Relaxed point defects in Ba5Nb2O10 (Cmc21)

Each is one defect in a periodic cell, named by the atoms that it adds and removes. Nearby atoms may have rearranged, and its site needn't be the most stable one. Unless it was free, the lattice is the bulk crystal's, which may come from another functional.

One interstitial Nb atom (Ba30Nb13O60, charge +5), loosely relaxed in r2SCAN:
103
Lattice="-9.0668 -5.3011 0 9.0668 -5.3011 0 0 0 18.1957" pbc="T T T"
O -5.72 -5.504 0.071
Ba -3.028 -5.35 0.17
O 0.321 -5.352 0.182
O -1.729 -8.028 0.33
O -4.663 -2.796 0.379
O -1.285 -2.811 0.501
O 1.599 -8.68 0.635
O 4.462 -3.2 0.964
O 1.656 -3.035 1.007
Ba -7.373 -5.848 2.03
Ba 0.151 -7.051 2.069
Ba 6.298 -6.635 2.089
O 8.383 -5.198 2.347
Nb 3.053 -3.49 2.296
O 2.883 -5.333 2.432
O -2.123 -5.774 2.556
Ba -0.359 -3.788 2.839
Ba -2.611 -8.534 2.88
Ba 3.351 -8.406 2.878
O 1.801 -2.556 3.729
O 4.159 -3.092 3.919
O -5.717 -5.498 4.099
O 1.407 -8.107 4.548
O 6.047 -5.429 4.616
O 0.313 -5.436 4.684
O -1.462 -2.593 4.749
O -4.338 -2.727 4.826
O -1.429 -7.906 4.956
Ba -2.84 -5.252 5.018
Ba -0.156 -10.47 5.051
Nb -5.982 -7.017 5.18
Ba 3.145 -5.379 5.223
Nb 0.147 -7.064 5.632
Nb -2.914 -1.721 5.65
O -7.265 -6.298 6.426
O -4.535 -6.679 6.452
O 2.846 -3.346 6.754
Ba 3.098 -8.757 7.037
O 1.538 -6.493 7.052
O 4.792 -6.287 7.079
O -1.144 -6.18 7.054
Ba -0.033 -3.583 7.12
O -1.586 -1.003 7.068
Ba -2.858 -8.888 7.16
O 0.042 -8.666 7.177
O -2.945 -3.338 7.184
Nb 3.065 -1.89 8.187
Nb 0.063 -7.11 8.551
Nb -2.962 -1.816 8.576
O -5.866 -5.39 8.865
Ba 3.082 -5.373 9.148
Ba -2.977 -5.338 9.12
Ba -9.042 -5.313 9.164
O 4.47 -2.633 9.19
O 1.567 -2.394 9.212
O 0.209 -5.361 9.352
O 6.2 -5.363 9.373
O -1.491 -7.695 9.492
O 1.458 -7.899 9.597
O 4.597 -7.706 9.577
O -1.526 -2.597 9.575
Ba -5.893 -3.846 11.148
Ba 0.263 -3.707 11.182
Ba 6.131 -3.724 11.215
O 2.806 -4.448 11.531
O -0.452 -9.916 11.58
O -3.455 -4.758 11.568
Ba 3.148 -1.923 11.776
Ba -0.031 -7.292 11.92
Ba -2.917 -2.052 11.964
O -6.153 -5.171 13.617
O 5.962 -5.138 13.639
O 1.252 -2.474 13.582
O -4.55 -7.887 13.75
O 4.234 -7.815 13.653
O -0.017 -5.109 13.679
O -1.767 -7.79 13.837
O 1.411 -7.983 13.851
Ba 2.988 -5.339 13.899
Ba -3.07 -5.326 14.03
Ba 8.987 -5.266 13.96
O -1.558 -2.66 14.049
Nb 2.939 -8.85 14.616
Nb 0.066 -3.472 14.636
Nb 5.902 -3.54 14.634
Ba -6.094 -6.988 15.913
Ba -0.076 -7.067 15.965
O -4.69 -4.237 15.983
O 1.406 -4.233 16.042
O -1.798 -9.4 16.099
O -7.404 -4.442 16.125
O 4.561 -4.26 16.072
Ba -3.192 -1.903 16.073
O 2.849 -7.407 16.225
O -1.315 -4.392 16.298
O 0.126 -2.043 16.313
O -3.367 -7.248 16.361
Nb -0.047 -3.669 17.548
Nb -6.035 -3.749 17.583
Nb 5.893 -3.493 17.588
Ba 3.028 -5.494 17.825
Ba 8.748 -5.204 17.804
O 5.986 -5.333 18.157

One interstitial Nb atom (Ba30Nb13O60, charge +4, atomic moments summing to 0.9 μB), loosely relaxed in r2SCAN:
103
Lattice="-9.0668 -5.3011 0 9.0668 -5.3011 0 0 0 18.1957" pbc="T T T"
O -5.625 -5.477 0.093
Ba -2.915 -5.314 0.096
O 0.241 -5.388 0.151
O -1.747 -8.024 0.303
O -4.645 -2.741 0.393
O -1.31 -2.844 0.49
O 1.641 -8.699 0.652
O 4.411 -3.196 0.843
O 1.601 -3.076 0.844
Ba 0.108 -7.117 2.037
Ba -7.345 -5.915 1.972
Ba 6.316 -6.625 2.059
O 8.41 -5.169 2.339
Nb 3.02 -3.568 2.349
O 2.914 -5.408 2.464
O -2.147 -5.782 2.554
Ba -2.706 -8.508 2.843
Ba -0.36 -3.829 2.828
Ba 3.369 -8.418 2.878
O 1.784 -2.581 3.718
O 4.134 -3.107 4.048
O -5.769 -5.507 4.101
O 1.422 -8.079 4.565
O 6.048 -5.436 4.594
O 0.281 -5.425 4.711
O -1.47 -2.606 4.732
O -4.347 -2.736 4.848
O -1.433 -7.919 4.91
Ba -0.138 -10.471 5.005
Ba -2.842 -5.247 5.01
Nb -5.976 -7.033 5.187
Ba 3.129 -5.399 5.252
Nb 0.123 -7.073 5.624
Nb -2.909 -1.717 5.635
O 1.752 -1.079 6.445
O -4.562 -6.63 6.48
O 2.882 -3.374 6.809
Ba 3.084 -8.747 7.049
Ba -2.873 -8.874 7.148
O 1.507 -6.473 7.062
O 4.793 -6.283 7.082
O -1.181 -6.204 7.059
Ba -0.036 -3.583 7.126
O -1.602 -0.986 7.053
O 0.032 -8.661 7.163
O -2.932 -3.337 7.182
Nb 3.046 -1.889 8.202
Nb 0.048 -7.101 8.552
Nb -2.967 -1.811 8.573
O -5.917 -5.379 8.868
Ba -3.003 -5.339 9.122
O -4.593 -7.9 9.211
Ba 3.057 -5.367 9.158
Ba -9.036 -5.315 9.156
O 1.562 -2.415 9.238
O 0.159 -5.358 9.374
O 6.18 -5.363 9.396
O -1.482 -7.734 9.51
O 4.589 -7.73 9.549
O 1.479 -7.861 9.568
O -1.522 -2.578 9.571
Ba -5.932 -3.854 11.16
Ba 0.227 -3.705 11.232
Ba 6.063 -3.689 11.219
O 2.8 -4.44 11.53
O -0.168 -9.939 11.58
O -3.476 -4.741 11.563
Ba 3.072 -1.905 11.835
Ba 0.007 -7.317 11.925
Ba -2.956 -2.046 11.955
O 4.208 -7.777 13.64
O 5.984 -5.128 13.59
O -4.567 -7.914 13.749
O -1.801 -7.763 13.741
O -6.103 -5.157 13.651
O -0.004 -5.131 13.682
O 1.252 -2.499 13.66
O 1.387 -8.01 13.894
Ba 2.99 -5.288 13.929
Ba -3.096 -5.331 14.025
Ba 9.027 -5.303 13.98
O -1.553 -2.661 13.995
Nb 2.947 -8.822 14.643
Nb 5.942 -3.545 14.628
Nb 0.013 -3.522 14.697
Ba -6.096 -7.006 15.926
O -1.767 -9.387 16.028
Ba -0.118 -7.014 15.967
O -4.636 -4.186 15.997
O 4.583 -4.288 16.057
O 1.444 -4.22 16.063
Ba -3.115 -1.903 16.088
O 2.841 -7.395 16.228
O -7.35 -4.468 16.154
O -3.341 -7.251 16.32
O -1.239 -4.339 16.259
O 0.124 -2.013 16.344
Nb -5.984 -3.742 17.589
Nb 0.105 -3.592 17.645
Nb 5.804 -3.471 17.612
Ba 3.032 -5.499 17.831
Ba 8.738 -5.113 17.787
O 6.028 -5.323 18.133

O in place of one Ba atom (Ba29Nb12O61, charge -2), loosely relaxed in r2SCAN:
102
Lattice="-9.0668 -5.3011 0 9.0668 -5.3011 0 0 0 18.1957" pbc="T T T"
Ba 0.018 -10.556 0.028
Ba 2.898 -5.423 0.019
O 6.167 -5.453 0.081
O 0.005 -5.349 0.054
O 1.624 -8.188 0.233
O -1.573 -8.231 0.31
O -4.51 -3.024 0.298
O 1.487 -2.995 0.447
O 4.608 -3.03 0.547
O -1.411 -2.882 0.497
Ba 5.807 -6.975 2.087
Ba -6.15 -6.899 2.119
O 3.334 -6.029 2.429
O -8.313 -5.373 2.434
O -3.728 -5.771 2.5
O -2.243 -5.598 2.526
Ba 2.645 -8.64 2.732
Ba -0.054 -3.987 2.723
Ba -2.683 -8.31 2.779
O 6.264 -5.467 4.369
O -1.598 -2.808 4.529
O 1.614 -2.666 4.541
O -5.911 -5.462 4.593
O -4.427 -2.628 4.642
O 0.292 -5.452 4.722
O 4.458 -2.813 4.653
Ba 3.139 -5.314 4.85
O 1.434 -8.188 4.895
O -1.441 -7.947 4.911
Ba -8.97 -5.314 4.867
Ba -3.081 -5.216 5.035
Nb -2.922 -1.735 5.438
Nb 3.046 -1.813 5.502
Nb 0.082 -7.077 5.637
O -7.323 -6.263 6.944
O 4.855 -6.167 6.877
Ba 0.067 -3.541 6.946
O -1.538 -1.116 6.881
Ba -2.994 -8.794 6.984
O -4.597 -6.407 6.969
Ba -5.997 -3.507 6.972
O 1.499 -6.46 7.084
O -1.204 -6.159 7.063
O -3.055 -3.317 7.067
O 2.951 -3.327 7.113
O -0.089 -8.615 7.275
Nb -2.954 -1.728 8.391
Nb -6.005 -7.04 8.452
Nb 0.055 -7.043 8.564
Ba -9.031 -5.307 9.097
Ba -2.974 -5.273 9.06
Ba 3.067 -5.277 9.076
O -5.9 -5.263 9.229
O 6.225 -5.262 9.182
O 0.245 -5.247 9.293
O 4.601 -7.603 9.419
O -1.532 -2.494 9.423
O -4.579 -7.811 9.466
O 1.578 -2.316 9.531
O 1.425 -7.845 9.646
O -1.475 -7.511 9.624
Ba -5.806 -3.666 11.17
Ba 0.056 -3.679 11.19
Ba 6.139 -3.724 11.204
O -3.101 -4.505 11.519
O -0.49 -10.025 11.564
O 2.948 -4.629 11.565
Ba 3.09 -2.028 11.885
Ba -2.897 -1.882 11.879
Ba 0.036 -7.296 11.953
O -6.088 -5.123 13.442
O -0.073 -5.107 13.521
O 4.362 -7.862 13.596
O 5.938 -5.131 13.603
O -1.714 -7.831 13.723
O 1.321 -2.539 13.666
O -4.495 -7.86 13.849
O 1.573 -7.885 13.79
O -1.445 -2.541 13.821
Ba 3.034 -5.377 14.027
Ba -2.993 -5.336 13.974
Ba -0.017 -0.059 14.028
Nb -6.034 -3.579 14.571
Nb -0.002 -3.565 14.641
Nb 6.026 -3.551 14.672
O -4.652 -4.358 15.894
O -1.657 -9.612 15.979
O -7.374 -4.377 15.967
O -1.381 -4.287 16.042
O 1.362 -4.298 15.974
O 3.103 -7.351 16.145
O 4.663 -4.369 16.088
Ba 3.003 -1.858 16.063
Ba -3.041 -1.823 16.07
O 0.03 -2 16.235
O -3.086 -7.349 16.26
Ba -0.013 -7.209 16.267
Nb -6.004 -3.653 17.493
Nb -0.012 -3.556 17.593
Nb 5.988 -3.648 17.611
Ba -2.962 -5.367 18.146
O -6.003 -5.45 18.182

O in place of one Ba atom (Ba29Nb12O61, charge -4), loosely relaxed in r2SCAN:
102
Lattice="-9.0668 -5.3011 0 9.0668 -5.3011 0 0 0 18.1957" pbc="T T T"
O -6.007 -5.373 0.017
O -0.032 -5.322 0.022
O 1.606 -8.091 0.118
O 6.103 -5.359 0.119
O -1.491 -8.191 0.161
O -4.504 -2.899 0.187
O 1.532 -2.975 0.385
O -1.416 -2.832 0.484
O 4.708 -2.768 0.528
Ba 5.773 -6.977 2.137
Ba -6.244 -6.888 2.157
O 3.34 -5.915 2.383
O -8.382 -5.304 2.382
O -2.749 -5.544 2.488
Ba -0.291 -4.558 2.712
Ba 2.222 -8.369 2.77
Ba -2.383 -8.138 2.76
O -0.001 -7.101 3.336
O 6.242 -5.448 4.441
O -1.734 -2.827 4.482
O 4.373 -2.734 4.49
O -5.892 -5.429 4.569
O 1.531 -2.505 4.554
O 4.503 -7.806 4.663
Ba 3.14 -5.248 4.859
Ba 0.057 -0.126 4.876
Ba -3.157 -5.228 5.035
O 1.367 -8.401 5.141
O -1.802 -7.699 5.148
O 0.382 -5.19 5.055
Nb -0.005 -7.062 5.337
Nb -2.983 -1.757 5.445
Nb 3.037 -1.797 5.469
O -1.599 -1.153 6.903
Ba 3.019 -8.832 7.023
O -4.632 -6.417 6.99
O -7.32 -6.206 6.997
O 4.799 -6.148 6.963
Ba 0.028 -3.54 7.015
O 2.924 -3.337 7.03
O 1.464 -6.555 7.079
O -1.198 -6.038 7.122
Ba 6.008 -3.529 7.079
O -3.157 -3.329 7.057
O -0.302 -8.68 7.239
Nb -6.038 -7.067 8.425
Nb -0.012 -7.087 8.379
Nb 6.041 -7.061 8.391
Ba -2.974 -5.303 9.081
Ba 2.967 -5.294 9.061
Ba 9.051 -5.295 9.062
O 6.241 -5.35 9.287
O -5.871 -5.395 9.4
O -1.59 -2.59 9.378
O 4.426 -2.649 9.419
O 1.357 -7.995 9.54
O 4.557 -7.644 9.476
O 0.246 -5.403 9.48
O 1.531 -2.411 9.464
O -1.559 -7.568 9.565
Ba -0.027 -3.685 11.18
Ba 6.105 -3.719 11.186
Ba -5.966 -3.628 11.156
O -2.872 -4.529 11.549
O -0.459 -10.037 11.553
O 2.971 -4.637 11.569
Ba -0.025 -7.233 11.787
Ba 3.039 -2.034 11.838
Ba -2.923 -1.895 11.842
O -6.064 -5.132 13.441
O 4.372 -7.878 13.551
O -0.064 -5.101 13.553
O 5.89 -5.126 13.603
O 1.572 -7.913 13.66
O -1.722 -7.845 13.66
O 1.334 -2.52 13.698
O -4.515 -7.856 13.796
O -1.436 -2.494 13.815
Ba -3.004 -5.32 13.976
Ba 3.02 -5.341 14.012
Ba -0.027 -0.025 13.994
Nb -6.051 -3.547 14.529
Nb -0.019 -3.543 14.647
Nb 6.02 -3.519 14.641
O -7.385 -4.342 15.936
O -4.678 -4.342 15.887
O 7.36 -4.344 15.939
O 1.345 -4.282 15.974
O -1.406 -4.227 16.036
Ba 2.997 -1.812 16.032
O 3.087 -7.315 16.051
O 4.634 -4.28 16.102
Ba -3.031 -1.781 16.069
O -3.048 -7.299 16.182
Ba -0.023 -7.144 16.213
O 0.033 -1.967 16.241
Nb -6.001 -3.609 17.462
Nb 5.982 -3.573 17.6
Nb -0.014 -3.507 17.611
Ba -0.017 -10.517 18.186
Ba 2.93 -5.378 18.183
Ba -3.003 -5.339 18.156

O in place of one Ba atom (Ba29Nb12O61, charge -3, atomic moments summing to 0.8 μB), loosely relaxed in r2SCAN:
102
Lattice="-9.0668 -5.3011 0 9.0668 -5.3011 0 0 0 18.1957" pbc="T T T"
O -6.022 -5.372 0.013
O -0.012 -5.314 0.024
O 1.613 -8.077 0.088
O -1.482 -8.212 0.174
O 6.103 -5.38 0.161
O -4.491 -2.904 0.161
O 1.585 -2.983 0.373
O -1.338 -2.792 0.544
O 4.719 -2.801 0.575
Ba 5.816 -7.094 2.121
Ba -6.166 -6.878 2.14
O 3.217 -6.019 2.388
O -8.321 -5.148 2.399
O -2.796 -5.532 2.48
Ba 2.158 -8.337 2.72
Ba -0.313 -4.586 2.712
Ba -2.385 -8.154 2.785
O -0.041 -7.109 3.349
O 6.313 -5.467 4.364
O 4.304 -2.778 4.441
O -1.743 -2.863 4.488
O 1.48 -2.435 4.546
O 4.507 -7.753 4.618
O -5.885 -5.427 4.56
Ba 3.106 -5.28 5.001
Ba -3.18 -5.208 5.038
Ba 0.069 -0.06 4.992
O 1.398 -8.342 5.135
O 0.421 -5.203 5.057
O -1.837 -7.653 5.172
Nb -0.021 -7.056 5.364
Nb -2.973 -1.738 5.42
Nb 3.023 -1.797 5.455
O 4.83 -6.112 6.928
O -1.588 -1.143 6.89
Ba 3.019 -8.826 7.042
O -4.641 -6.431 6.971
O -7.323 -6.178 7.004
Ba 0.011 -3.522 6.997
O -3.174 -3.313 7.042
O 2.884 -3.329 7.01
Ba -3.046 -8.798 7.121
O 1.498 -6.539 7.13
O -1.161 -6.017 7.135
O -0.283 -8.657 7.192
Nb -6.053 -7.054 8.422
Nb 0.014 -7.084 8.397
Nb 6.046 -7.058 8.379
Ba -0.032 -10.578 9.086
Ba -2.972 -5.303 9.072
Ba 2.999 -5.265 9.076
O 6.223 -5.349 9.276
O 4.546 -7.632 9.443
O -5.848 -5.4 9.405
O 4.415 -2.66 9.388
O -1.595 -2.598 9.361
O -1.567 -7.59 9.534
O 0.278 -5.452 9.546
O 1.528 -2.411 9.466
O 1.317 -8.084 9.552
Ba -5.928 -3.612 11.146
Ba -0.057 -3.677 11.189
Ba 6.07 -3.727 11.198
O -2.854 -4.519 11.539
O -0.567 -10.096 11.568
O 3.077 -4.634 11.572
Ba -0.058 -7.261 11.791
Ba 3.04 -2.036 11.83
Ba -2.91 -1.856 11.838
O -6.079 -5.136 13.426
O 4.383 -7.898 13.549
O 1.577 -7.913 13.632
O -0.081 -5.113 13.568
O -1.709 -7.856 13.706
O 5.882 -5.14 13.654
O 1.326 -2.538 13.681
O -4.511 -7.857 13.819
O -1.447 -2.511 13.83
Ba -3.003 -5.305 13.962
Ba 3.027 -5.345 13.993
Ba -0.041 -0.037 13.986
Nb -6.06 -3.552 14.512
Nb -0.016 -3.549 14.649
Nb 6.015 -3.519 14.666
O -4.695 -4.361 15.877
O -7.402 -4.332 15.929
O 3.095 -7.313 16.033
Ba 6.025 -7.075 16.035
O 7.361 -4.371 15.974
O 1.357 -4.295 15.972
Ba 2.995 -1.803 16.019
O 4.628 -4.29 16.137
O -1.393 -4.211 16.069
O -3.049 -7.318 16.212
Ba -0.035 -7.136 16.184
O 0.061 -1.965 16.245
Nb -5.993 -3.615 17.445
Nb 5.988 -3.599 17.628
Nb 0.011 -3.498 17.624
Ba -0.004 -10.503 18.095
Ba 2.915 -5.398 18.068
Ba -2.993 -5.346 18.143

O in place of one Nb atom (Ba30Nb11O61, charge -1, atomic moments summing to 1.7 μB), loosely relaxed in r2SCAN:
102
Lattice="-9.0668 -5.3011 0 9.0668 -5.3011 0 0 0 18.1957" pbc="T T T"
O -6.027 -5.432 0.067
O 0.018 -5.445 0.146
O 6.047 -5.41 0.061
O -1.54 -8.313 0.359
O -4.529 -3.059 0.427
O -1.478 -2.982 0.446
O 1.477 -3.048 0.416
O 4.603 -2.875 0.399
O 1.611 -8.206 0.474
Ba -6.274 -6.892 2.099
Ba 5.969 -6.911 2.096
Ba -0.158 -6.98 2.3
O 3.547 -5.89 2.422
O 0.259 -0.752 2.377
O -2.672 -6.099 2.476
Ba -3.186 -8.723 2.787
Ba 2.954 -8.543 2.885
Ba -0.076 -3.402 2.857
O -5.934 -5.413 4.445
O 1.173 -8.027 4.529
O 0.211 -5.427 4.498
O 6.227 -5.413 4.503
O -1.614 -7.723 4.604
O -1.777 -2.809 4.626
O 4.233 -2.791 4.564
O 1.468 -2.51 4.711
O 4.516 -7.838 4.757
Ba 0.028 -10.505 4.865
Ba -3.043 -5.242 4.922
Ba 2.977 -5.244 4.883
Nb -6.071 -6.973 5.54
Nb 6.03 -6.98 5.574
Nb 0.024 -6.91 5.893
O -0.421 -8.643 6.757
O -1.325 -5.823 6.768
Ba -3.077 -8.774 6.945
O -4.602 -6.429 6.899
O 1.583 -6.399 6.866
Ba -0.027 -3.414 6.886
O -1.544 -1.15 6.918
Ba 3.028 -8.74 7.008
O -7.285 -6.066 6.959
O 4.823 -6.04 6.993
O 2.839 -3.25 7.119
O -3.235 -3.197 7.172
Nb -6.02 -7.045 8.477
Nb 6.142 -6.947 8.499
Ba 0.105 -10.263 8.986
O -0.247 -6.907 9.038
Ba 2.848 -5.426 9.049
Ba -2.915 -5.239 8.969
O -5.733 -5.263 9.182
O 6.454 -5.164 9.161
O -1.582 -2.597 9.45
O -4.605 -7.857 9.47
O 1.532 -2.211 9.533
O 1.705 -8.001 9.63
O -1.443 -7.471 9.566
O -0.1 -5.579 9.569
O 4.656 -7.327 9.654
Ba -5.671 -3.754 11.176
Ba 0.112 -3.687 11.215
Ba 6.233 -3.7 11.175
O -3.206 -4.541 11.537
O -0.411 -9.965 11.552
O 2.573 -4.594 11.551
Ba 0.224 -7.321 11.815
Ba 3.089 -2.022 11.891
Ba -2.857 -1.917 11.915
O -6.173 -5.113 13.519
O -0.102 -5.116 13.545
O 5.863 -5.086 13.487
O -1.672 -7.884 13.648
O 4.374 -7.871 13.685
O 1.326 -2.545 13.711
O -4.464 -7.793 13.833
O 1.573 -7.826 13.917
O -1.468 -2.551 13.908
Ba -2.974 -5.353 13.988
Ba 3.011 -5.374 13.985
Ba 0.013 -0.035 13.993
Nb -6.035 -3.577 14.638
Nb 6.036 -3.551 14.601
Nb 0.001 -3.573 14.663
O 7.372 -4.359 15.944
O -4.685 -4.36 15.975
O 1.344 -4.367 15.996
O 4.658 -4.302 16.035
O 1.664 -9.627 16.076
Ba -0.017 -7.148 16.112
O -1.359 -4.381 16.086
Ba -3.045 -1.883 16.104
Ba 3.002 -1.859 16.083
O -2.973 -7.328 16.217
O 3.101 -7.345 16.275
O 0.022 -2.062 16.28
Nb 6.017 -3.602 17.545
Nb -0.034 -3.657 17.608
Nb -6.055 -3.603 17.599
Ba -0.023 -0.043 18.132
Ba -3.041 -5.401 18.185
Ba 3.007 -5.345 18.18

O in place of one Nb atom (Ba30Nb11O61, charge -3), loosely relaxed in r2SCAN:
102
Lattice="-9.0668 -5.3011 0 9.0668 -5.3011 0 0 0 18.1957" pbc="T T T"
O -0.009 -5.399 0.186
O 5.997 -5.443 0.178
O 1.558 -8.287 0.401
O -4.566 -3.033 0.354
O 1.49 -3 0.37
O 4.556 -3.005 0.421
O -1.457 -2.921 0.387
O -1.568 -8.291 0.525
Ba 5.933 -7.003 2.092
Ba -6.018 -6.886 2.051
Ba 0.064 -6.958 2.362
O 3.105 -6.135 2.382
O -3.455 -5.978 2.387
O 0.139 -0.738 2.398
Ba 2.991 -8.731 2.812
Ba -3.045 -8.634 2.819
Ba 0.017 -3.332 2.801
O 6.134 -5.478 4.42
O 1.264 -8.081 4.539
O -6.026 -5.481 4.476
O 0.102 -5.418 4.528
O -1.864 -2.881 4.453
O 4.137 -2.902 4.485
O -1.52 -7.77 4.58
O 4.479 -7.91 4.726
Ba 2.923 -5.382 4.811
O 1.33 -2.496 4.769
Ba 0.02 -10.512 4.852
Ba -3.008 -5.33 4.862
Nb 6.029 -7.045 5.506
Nb 2.951 -1.785 5.502
Nb -0.038 -7.064 5.912
Ba -3.039 -8.804 6.801
Ba 2.986 -8.788 6.845
O -4.615 -6.466 6.799
O 1.574 -6.39 6.784
Ba -0.071 -3.607 6.8
O -1.51 -1.259 6.773
O -0.232 -8.74 6.898
O 4.837 -6.074 6.916
O -1.384 -6.047 6.873
O -7.235 -6.033 6.995
O 2.769 -3.256 7.065
O -3.224 -3.228 7.159
Nb -5.953 -6.952 8.406
Nb 6.157 -6.986 8.438
Ba 2.935 -5.281 8.875
O 6.55 -5.143 8.914
Ba 0.101 -10.452 8.983
O -4.498 -7.897 9.201
O 0.188 -7.04 9.161
Ba -2.81 -5.426 9.308
O -5.7 -5.231 9.278
O -1.515 -2.549 9.424
O 1.43 -7.694 9.537
O 1.671 -2.195 9.543
O 4.672 -7.16 9.629
O 0.211 -5.655 9.639
Ba 5.94 -3.93 11.092
Ba -5.808 -3.453 11.14
Ba 0.392 -3.678 11.183
O -2.551 -6.911 11.387
O -0.498 -10.069 11.514
O 2.956 -4.44 11.481
O -3.424 -4.153 11.502
Ba -5.693 -7.131 11.814
Ba -0.116 -7.404 11.86
Ba -2.72 -1.845 11.898
O -6.09 -5.04 13.409
O -0.027 -5.088 13.467
Ba -2.89 -5.419 13.642
O 5.963 -5.121 13.623
O 4.429 -7.754 13.725
O 1.431 -2.577 13.656
O 1.654 -7.788 13.789
O -4.395 -7.812 13.901
Ba 3.06 -5.331 13.941
O -1.383 -2.531 13.891
O -1.447 -7.997 14.047
Ba 0.012 -0.013 14.005
Nb 0.071 -3.565 14.618
Nb -5.986 -3.531 14.568
Nb 6.06 -3.56 14.703
O -4.678 -4.333 15.935
O 1.672 -9.604 15.971
O -1.29 -4.37 16.027
O 1.384 -4.385 15.984
Ba 0.04 -7.144 16.125
O 7.358 -4.47 16.139
O 4.675 -4.34 16.079
Ba 3.051 -1.876 16.076
Ba -3.029 -1.842 16.055
O 3.051 -7.316 16.244
O 0.103 -2.048 16.227
O -2.972 -7.371 16.336
Nb -6.071 -3.611 17.519
Nb -0.013 -3.641 17.566
Nb 6.068 -3.645 17.633
Ba -3.043 -5.359 18.131
O -6.055 -5.444 18.178
Ba 3.024 -5.352 18.159
Ba 0.013 -0.084 18.163

O in place of one Nb atom (Ba30Nb11O61, charge -5), loosely relaxed in r2SCAN:
102
Lattice="-9.0668 -5.3011 0 9.0668 -5.3011 0 0 0 18.1957" pbc="T T T"
O 5.98 -5.469 0.218
O -0.104 -5.447 0.171
O 1.536 -8.252 0.319
O -4.577 -3.07 0.287
O 4.533 -2.99 0.397
O 1.487 -3.138 0.476
O -1.452 -2.91 0.476
O -1.599 -8.359 0.585
Ba 5.767 -7.071 2.121
Ba -6.093 -6.894 2.077
Ba 0 -6.982 2.332
O 3.16 -6.222 2.356
O -3.539 -5.926 2.372
O 0.441 -0.634 2.371
Ba 2.909 -8.825 2.819
Ba -3.157 -8.643 2.819
Ba -0.014 -3.312 2.861
O 1.183 -8.083 4.443
O 6.021 -5.498 4.363
O 3.945 -2.973 4.402
O -1.973 -2.872 4.378
O -1.562 -7.772 4.466
O -6.057 -5.503 4.511
O 0.115 -5.403 4.471
Ba 0.001 -10.5 4.84
O 4.397 -7.965 4.765
Ba 2.878 -5.465 4.818
Ba -3.098 -5.312 4.842
O 1.195 -2.394 4.826
Nb 5.945 -7.046 5.51
Nb 2.893 -1.809 5.536
Nb -0.081 -7.093 5.848
O -4.602 -6.582 6.708
Ba 5.959 -3.526 6.726
O -1.559 -1.187 6.654
O -0.305 -8.74 6.826
O 1.525 -6.5 6.754
O -1.457 -6.095 6.761
Ba -0.168 -3.556 6.779
O 4.776 -6.05 6.893
Ba 2.99 -8.82 7.051
O -7.201 -5.997 7.068
O 2.654 -3.25 7.088
O -3.187 -3.157 7.204
Nb -5.929 -7.005 8.443
Nb 6.206 -6.822 8.43
O 6.623 -4.968 8.771
Ba 0.185 -10.341 9.041
Ba 2.581 -5.565 9.024
O 0.054 -4.697 8.996
O 4.556 -2.76 9.117
O -5.295 -5.324 9.166
Ba -2.578 -5.551 9.269
O -1.401 -2.181 9.385
O 1.751 -8.237 9.632
O 4.822 -6.968 9.741
O 1.765 -1.966 9.729
O 0.049 -5.758 10.018
Ba 5.79 -4.035 10.996
Ba -5.475 -3.589 11.031
Ba 0.181 -3.516 11.206
O -2.731 -7.037 11.42
O -2.651 -4.096 11.443
O 8.404 -4.93 11.6
O 3.032 -4.472 11.552
Ba -0.057 -7.581 11.721
Ba -5.693 -7.234 11.857
Ba -2.62 -1.736 11.937
O -6.068 -5.051 13.332
Ba -2.784 -5.458 13.535
O -0.01 -5.097 13.545
O 1.679 -7.797 13.743
O 4.497 -7.834 13.689
O 5.88 -5.129 13.695
O 1.503 -2.586 13.803
Ba 3.042 -5.364 13.929
O -1.414 -8.043 14.035
O -4.386 -7.769 14.012
O -1.313 -2.455 13.994
Ba 0.018 -0.03 14.04
Nb -5.966 -3.561 14.5
Nb -2.991 -8.851 14.714
Nb 0.094 -3.575 14.674
O 1.664 -9.606 15.92
O -4.711 -4.384 15.909
Ba 0.055 -7.125 16.089
O 1.364 -4.438 16.055
O -1.316 -4.323 16.077
O 4.665 -4.332 16.124
Ba -3.05 -1.857 16.056
Ba 3.061 -1.918 16.113
O 3.081 -7.331 16.191
O 7.339 -4.515 16.154
O 0.168 -2.062 16.341
O -2.883 -7.393 16.368
Nb -6.093 -3.636 17.465
Nb -0.038 -3.654 17.627
Nb 6.048 -3.679 17.645
Ba -3.075 -5.382 18.126
Ba 3.008 -5.396 18.15
O -6.115 -5.45 18.165
Ba 0.001 -0.062 18.181
